Relaxed structures: Pm-3m TbHg(100) on Pm-3m BaSnO3(100)

5 cells of TbHg(100) on 4 of BaSnO3(100), with [02-1] along [010]; the film is strained by −0.2% and −0.2% in the plane and +0.3% along its normal. The learned potential PET-MAD placed the film on the substrate, for up to three pairs of terminations. DFT then relaxed up to 6 Å on each side of the interface, with the rest of the substrate held and the rest of the film rigid, and the same atoms of each slab alone.

The interface (20 Ba, 20 Hg, 60 O, 20 Sn and 20 Tb atoms), relaxed in r2SCAN+rVV10:
140
Lattice="8.2465 0 0 0 8.2465 0 0 0 48" pbc="T T F"
Sn 2.06 2.06 7.036
O 4.122 2.059 7.017
Sn 6.183 2.06 7.036
O 8.245 2.059 7.017
O 2.064 4.122 7.017
O 6.187 4.122 7.017
Sn 2.06 6.184 7.036
O 4.122 6.182 7.017
Sn 6.183 6.184 7.036
O 8.245 6.182 7.017
O 2.064 8.245 7.017
O 6.187 8.245 7.017
Ba 4.122 4.12 9.008
Ba 8.245 4.12 9.008
Ba 4.122 8.243 9.008
Ba 8.245 8.243 9.008
O 2.062 2.061 9.062
O 6.185 2.061 9.062
O 2.062 6.184 9.062
O 6.185 6.184 9.062
O 0.001 2.061 11.118
Sn 2.062 2.06 11.124
O 4.124 2.061 11.118
Sn 6.186 2.06 11.124
O 2.064 4.122 11.119
O 6.187 4.122 11.119
O 0.001 6.184 11.118
Sn 2.062 6.183 11.124
O 4.124 6.184 11.118
Sn 6.186 6.183 11.124
O 2.064 8.245 11.119
O 6.187 8.245 11.119
Ba 0 0 13.178
Ba 4.123 0 13.178
O 2.062 2.062 13.178
O 6.185 2.062 13.178
Ba 0 4.123 13.178
Ba 4.123 4.123 13.178
O 2.062 6.185 13.178
O 6.185 6.185 13.178
O 2.062 0 15.24
O 6.185 0 15.24
O 0 2.062 15.24
Sn 2.062 2.062 15.24
O 4.123 2.062 15.24
Sn 6.185 2.062 15.24
O 2.062 4.123 15.24
O 6.185 4.123 15.24
O 0 6.185 15.24
Sn 2.062 6.185 15.24
O 4.123 6.185 15.24
Sn 6.185 6.185 15.24
Ba 0 0 17.302
Ba 4.123 0 17.302
O 2.062 2.062 17.302
O 6.185 2.062 17.302
Ba 0 4.123 17.302
Ba 4.123 4.123 17.302
O 2.062 6.185 17.302
O 6.185 6.185 17.302
O 2.062 0 19.363
O 6.185 0 19.363
O 0 2.062 19.363
Sn 2.062 2.062 19.363
O 4.123 2.062 19.363
Sn 6.185 2.062 19.363
O 2.062 4.123 19.363
O 6.185 4.123 19.363
O 0 6.185 19.363
Sn 2.062 6.185 19.363
O 4.123 6.185 19.363
Sn 6.185 6.185 19.363
Ba 4.12 0.001 21.358
Ba 8.242 0.002 21.358
Ba 4.118 4.125 21.363
Ba 8.245 4.123 21.36
O 2.057 2.078 21.459
O 6.179 2.067 21.461
O 2.067 6.177 21.454
O 6.174 6.178 21.458
O 2.048 0.009 23.544
Sn 2.056 2.065 23.522
Sn 6.165 2.07 23.524
Sn 2.051 6.197 23.512
Sn 6.182 6.173 23.519
O 4.111 2.069 23.593
O 8.234 2.066 23.589
O 2.045 4.13 23.607
O 6.172 4.122 23.611
O 4.119 6.184 23.598
O 8.239 6.184 23.556
O 6.17 8.244 23.576
Ba 8.199 0.027 25.363
Ba 0.012 4.108 25.407
Ba 4.08 4.143 25.447
Ba 4.133 8.233 25.381
O 2.02 6.28 25.692
O 2.051 2.023 25.78
O 6.146 2.029 25.803
O 6.253 6.17 25.783
Tb 1.91 6.532 27.82
Tb 2.017 1.926 27.946
Tb 6.366 6.033 27.926
Tb 6.027 1.998 27.965
Hg 0.564 4.308 29.032
Hg 4.319 7.721 29.086
Hg 8.12 0.07 29.446
Tb 3.696 4.575 29.557
Hg 3.755 1.818 30.528
Hg 6.626 3.318 30.543
Tb 7.875 5.878 31.697
Tb 1.107 2.499 31.838
Tb 6.181 0.599 31.945
Tb 2.828 7.379 31.923
Tb 4.544 4.122 32.392
Hg 3.675 1.612 33.788
Hg 6.973 3.262 33.788
Hg 2.025 4.911 33.788
Hg 5.324 6.56 33.788
Hg 0.376 8.21 33.788
Tb 6.149 0.788 35.64
Tb 1.201 2.437 35.64
Tb 4.499 4.086 35.64
Tb 7.798 5.736 35.64
Tb 2.85 7.385 35.64
Hg 3.675 1.618 37.492
Hg 6.973 3.267 37.492
Hg 2.026 4.917 37.492
Hg 5.324 6.566 37.492
Hg 0.376 8.215 37.492
Tb 6.147 0.782 39.374
Tb 1.2 2.431 39.374
Tb 4.498 4.08 39.374
Tb 7.797 5.729 39.374
Tb 2.849 7.379 39.374
Hg 3.671 1.605 41.031
Hg 6.969 3.255 41.031
Hg 2.021 4.904 41.031
Hg 5.32 6.553 41.031
Hg 0.372 8.203 41.031

The strained slab of Pm-3m TbHg(100) alone (20 Hg and 20 Tb atoms), relaxed in r2SCAN+rVV10:
40
Lattice="8.2465 0 0 0 8.2465 0 0 0 25.92" pbc="T T F"
Tb 6.025 0.838 6.766
Tb 1.077 2.487 6.766
Tb 4.377 4.136 6.769
Tb 7.672 5.785 6.768
Tb 2.726 7.434 6.765
Hg 0.253 0.013 8.254
Hg 3.55 1.661 8.255
Hg 6.851 3.31 8.258
Hg 1.901 4.961 8.255
Hg 5.199 6.612 8.257
Tb 6.025 0.836 10.271
Tb 1.077 2.485 10.271
Tb 4.375 4.134 10.271
Tb 7.674 5.784 10.271
Tb 2.725 7.433 10.27
Hg 0.252 0.01 12.072
Hg 3.55 1.659 12.072
Hg 6.849 3.309 12.072
Hg 1.901 4.958 12.072
Hg 5.199 6.607 12.072
Tb 6.024 0.835 13.925
Tb 1.076 2.484 13.925
Tb 4.375 4.133 13.925
Tb 7.673 5.783 13.925
Tb 2.725 7.432 13.925
Hg 0.252 0.016 15.776
Hg 3.55 1.665 15.776
Hg 6.849 3.314 15.776
Hg 1.901 4.964 15.776
Hg 5.2 6.613 15.776
Tb 6.023 0.829 17.658
Tb 1.075 2.478 17.658
Tb 4.374 4.127 17.658
Tb 7.672 5.777 17.658
Tb 2.724 7.426 17.658
Hg 0.247 0.003 19.316
Hg 3.546 1.652 19.316
Hg 6.845 3.302 19.316
Hg 1.897 4.951 19.316
Hg 5.195 6.6 19.316

The interface (20 Ba, 20 Hg, 60 O, 20 Sn and 20 Tb atoms), relaxed in r2SCAN+rVV10:
140
Lattice="8.2465 0 0 0 8.2465 0 0 0 48" pbc="T T F"
O 2.059 2.06 7.151
O 6.182 2.06 7.151
O 2.059 6.183 7.151
O 6.182 6.183 7.151
Ba 0.001 4.122 7.275
Ba 4.125 4.122 7.275
Ba 0.001 8.245 7.275
Ba 4.125 8.245 7.275
O 0 2.06 9.211
Sn 2.061 2.059 9.19
O 4.123 2.06 9.211
Sn 6.184 2.059 9.19
O 2.062 4.122 9.211
O 6.185 4.122 9.211
O 0 6.183 9.211
Sn 2.061 6.183 9.19
O 4.123 6.183 9.211
Sn 6.184 6.183 9.19
O 2.062 8.245 9.211
O 6.185 8.245 9.211
O 2.061 2.062 11.261
O 6.184 2.062 11.261
Ba 4.121 4.12 11.29
Ba 8.244 4.12 11.29
O 2.061 6.185 11.261
O 6.184 6.185 11.261
Ba 4.121 8.244 11.29
Ba 8.244 8.244 11.29
O 2.062 0 13.324
O 6.185 0 13.324
O 0 2.062 13.324
Sn 2.062 2.062 13.324
O 4.123 2.062 13.324
Sn 6.185 2.062 13.324
O 2.062 4.123 13.324
O 6.185 4.123 13.324
O 0 6.185 13.324
Sn 2.062 6.185 13.324
O 4.123 6.185 13.324
Sn 6.185 6.185 13.324
Ba 0 0 15.386
Ba 4.123 0 15.386
O 2.062 2.062 15.386
O 6.185 2.062 15.386
Ba 0 4.123 15.386
Ba 4.123 4.123 15.386
O 2.062 6.185 15.386
O 6.185 6.185 15.386
O 2.062 0 17.447
O 6.185 0 17.447
O 0 2.062 17.447
Sn 2.062 2.062 17.447
O 4.123 2.062 17.447
Sn 6.185 2.062 17.447
O 2.062 4.123 17.447
O 6.185 4.123 17.447
O 0 6.185 17.447
Sn 2.062 6.185 17.447
O 4.123 6.185 17.447
Sn 6.185 6.185 17.447
Ba 0 0 19.509
Ba 4.123 0 19.509
O 2.062 2.062 19.509
O 6.185 2.062 19.509
Ba 0 4.123 19.509
Ba 4.123 4.123 19.509
O 2.062 6.185 19.509
O 6.185 6.185 19.509
O 4.123 2.07 21.545
O 0.003 6.182 21.539
O 2.072 8.245 21.537
Sn 2.065 2.057 21.564
Sn 6.181 2.057 21.563
O 8.245 2.063 21.593
O 2.06 4.124 21.606
O 6.189 4.121 21.587
Sn 2.059 6.19 21.571
O 4.126 6.173 21.607
Sn 6.193 6.185 21.567
O 6.18 8.243 21.553
Ba 8.237 0.001 23.638
O 2.099 1.969 23.621
O 6.137 1.992 23.62
Ba 4.141 4.121 23.638
Ba 8.235 4.128 23.643
O 6.265 6.234 23.631
O 1.995 6.283 23.637
Ba 4.137 8.238 23.636
O 2.076 4.126 25.515
O 6.186 4.108 25.53
O 4.128 6.227 25.536
O 0.004 2.048 25.623
Sn 2.025 2.107 25.65
O 4.1 1.953 25.734
Sn 6.172 2.043 25.667
Sn 2.104 6.181 25.684
Sn 6.201 6.156 25.685
O 0.028 6.249 25.842
O 6.312 8.24 25.824
O 1.99 0.011 25.956
Hg 0.086 8.029 27.594
Hg 3.493 0.972 27.92
Hg 1.707 4.524 28.117
Hg 6.838 3.095 28.187
Hg 4.946 6.107 28.223
Tb 6.006 0.415 29.564
Tb 4.186 3.523 29.642
Tb 0.956 2.009 29.722
Tb 7.545 5.584 29.697
Tb 2.506 7.017 29.755
Hg 6.68 2.896 31.565
Hg 1.752 4.54 31.62
Hg 5.03 6.148 31.565
Hg 3.397 1.232 31.66
Hg 0.104 7.853 31.686
Tb 5.868 0.41 33.335
Tb 0.92 2.059 33.335
Tb 4.218 3.709 33.335
Tb 7.517 5.358 33.335
Tb 2.569 7.007 33.335
Hg 3.394 1.235 35.188
Hg 6.692 2.884 35.188
Hg 1.744 4.533 35.188
Hg 5.043 6.183 35.188
Hg 0.095 7.832 35.188
Tb 5.868 0.406 36.998
Tb 0.92 2.055 36.998
Tb 4.219 3.704 36.998
Tb 7.517 5.354 36.998
Tb 2.569 7.003 36.998
Hg 3.392 1.236 38.975
Hg 6.69 2.886 38.975
Hg 1.742 4.535 38.975
Hg 5.041 6.184 38.975
Hg 0.093 7.834 38.975
Tb 5.869 0.405 40.645
Tb 0.921 2.054 40.645
Tb 4.22 3.704 40.645
Tb 7.518 5.353 40.645
Tb 2.57 7.002 40.645

The strained slab of Pm-3m TbHg(100) alone (20 Hg and 20 Tb atoms), relaxed in r2SCAN+rVV10:
40
Lattice="8.2465 0 0 0 8.2465 0 0 0 25.92" pbc="T T F"
Hg 3.417 1.216 6.663
Hg 6.716 2.865 6.663
Hg 1.768 4.515 6.663
Hg 5.066 6.164 6.663
Hg 0.118 7.813 6.663
Tb 5.891 0.391 8.352
Tb 0.943 2.041 8.352
Tb 4.242 3.69 8.352
Tb 7.54 5.339 8.352
Tb 2.593 6.989 8.352
Hg 3.417 1.218 10.212
Hg 6.716 2.867 10.212
Hg 1.768 4.517 10.212
Hg 5.066 6.166 10.212
Hg 0.118 7.815 10.212
Tb 5.891 0.394 11.998
Tb 0.943 2.043 11.998
Tb 4.242 3.692 11.998
Tb 7.541 5.341 11.998
Tb 2.593 6.991 11.998
Hg 3.417 1.218 13.851
Hg 6.716 2.868 13.851
Hg 1.768 4.517 13.851
Hg 5.067 6.166 13.851
Hg 0.119 7.816 13.851
Tb 5.892 0.39 15.661
Tb 0.944 2.039 15.661
Tb 4.242 3.688 15.661
Tb 7.541 5.337 15.661
Tb 2.593 6.987 15.661
Hg 3.415 1.22 17.638
Hg 6.714 2.869 17.638
Hg 1.766 4.519 17.638
Hg 5.064 6.168 17.638
Hg 0.117 7.817 17.638
Tb 5.893 0.389 19.308
Tb 0.945 2.038 19.308
Tb 4.243 3.687 19.308
Tb 7.542 5.337 19.308
Tb 2.594 6.986 19.308

The interface (20 Ba, 20 Hg, 60 O, 20 Sn and 20 Tb atoms), relaxed in r2SCAN+rVV10:
140
Lattice="8.2465 0 0 0 8.2465 0 0 0 48" pbc="T T F"
Sn 2.06 2.06 6.981
O 4.122 2.059 6.962
Sn 6.183 2.06 6.981
O 8.245 2.059 6.962
O 2.064 4.122 6.962
O 6.187 4.122 6.962
Sn 2.06 6.184 6.981
O 4.122 6.182 6.962
Sn 6.183 6.184 6.981
O 8.245 6.182 6.962
O 2.064 8.245 6.962
O 6.187 8.245 6.962
O 2.062 2.061 9.007
O 6.185 2.061 9.007
Ba 4.122 4.12 8.953
Ba 8.245 4.12 8.953
O 2.062 6.184 9.007
O 6.185 6.184 9.007
Ba 4.122 8.243 8.953
Ba 8.245 8.243 8.953
O 0.001 2.061 11.063
Sn 2.062 2.06 11.069
O 4.124 2.061 11.063
Sn 6.186 2.06 11.069
O 2.064 4.122 11.064
O 6.187 4.122 11.064
O 0.001 6.184 11.063
Sn 2.062 6.183 11.069
O 4.124 6.184 11.063
Sn 6.186 6.183 11.069
O 2.064 8.245 11.064
O 6.187 8.245 11.064
Ba 0 0 13.124
Ba 4.123 0 13.124
O 2.062 2.062 13.124
O 6.185 2.062 13.124
Ba 0 4.123 13.124
Ba 4.123 4.123 13.124
O 2.062 6.185 13.124
O 6.185 6.185 13.124
O 2.062 0 15.185
O 6.185 0 15.185
O 0 2.062 15.185
Sn 2.062 2.062 15.185
O 4.123 2.062 15.185
Sn 6.185 2.062 15.185
O 2.062 4.123 15.185
O 6.185 4.123 15.185
O 0 6.185 15.185
Sn 2.062 6.185 15.185
O 4.123 6.185 15.185
Sn 6.185 6.185 15.185
Ba 0 0 17.247
Ba 4.123 0 17.247
O 2.062 2.062 17.247
O 6.185 2.062 17.247
Ba 0 4.123 17.247
Ba 4.123 4.123 17.247
O 2.062 6.185 17.247
O 6.185 6.185 17.247
O 2.062 0 19.308
O 6.185 0 19.308
O 0 2.062 19.308
Sn 2.062 2.062 19.308
O 4.123 2.062 19.308
Sn 6.185 2.062 19.308
O 2.062 4.123 19.308
O 6.185 4.123 19.308
O 0 6.185 19.308
Sn 2.062 6.185 19.308
O 4.123 6.185 19.308
Sn 6.185 6.185 19.308
O 2.06 2.044 21.361
O 6.186 2.079 21.36
Ba 4.124 4.131 21.352
Ba 8.245 4.131 21.351
O 2.053 6.195 21.374
O 6.192 6.176 21.374
Ba 0.001 8.239 21.35
Ba 4.122 8.239 21.352
O 0 2.061 23.376
Sn 2.064 2.06 23.417
O 4.123 2.063 23.368
Sn 6.182 2.064 23.417
O 2.06 4.132 23.388
O 6.19 4.148 23.446
O 4.122 6.184 23.445
O 2.058 8.222 23.448
O 6.181 8.238 23.39
Sn 2.066 6.173 23.461
Sn 6.178 6.196 23.46
O 8.245 6.186 23.487
Ba 4.083 0.064 25.392
Ba 8.213 0.059 25.356
O 6.175 2.047 25.431
O 2.073 2.08 25.431
Ba 0.033 4.063 25.361
Ba 4.163 4.058 25.394
O 6.146 6.258 25.549
O 2.093 6.109 25.552
Hg 2.241 5.765 27.927
Hg 5.993 6.593 27.918
Hg 4.052 2.048 28.456
Hg 7.236 3.603 28.539
Hg 0.865 0.453 28.557
Tb 6.49 1.016 29.933
Tb 1.609 3.038 29.946
Tb 4.789 4.618 30.006
Tb 8.198 6.146 30.044
Tb 3.311 7.745 30.051
Hg 0.773 0.472 31.824
Hg 4.066 2.055 31.845
Hg 7.317 3.6 31.816
Hg 2.413 5.319 31.944
Hg 5.713 6.987 31.94
Tb 6.531 1.212 33.645
Tb 1.583 2.861 33.645
Tb 4.882 4.511 33.645
Tb 8.18 6.16 33.645
Tb 3.232 7.809 33.645
Hg 0.758 0.388 35.498
Hg 4.057 2.037 35.498
Hg 7.356 3.686 35.498
Hg 2.408 5.335 35.498
Hg 5.706 6.985 35.498
Tb 6.531 1.208 37.308
Tb 1.583 2.857 37.308
Tb 4.882 4.507 37.308
Tb 8.181 6.156 37.308
Tb 3.233 7.805 37.308
Hg 0.756 0.389 39.285
Hg 4.055 2.039 39.285
Hg 7.353 3.688 39.285
Hg 2.405 5.337 39.285
Hg 5.704 6.987 39.285
Tb 6.532 1.207 40.956
Tb 1.584 2.857 40.956
Tb 4.883 4.506 40.956
Tb 8.181 6.155 40.956
Tb 3.233 7.805 40.956
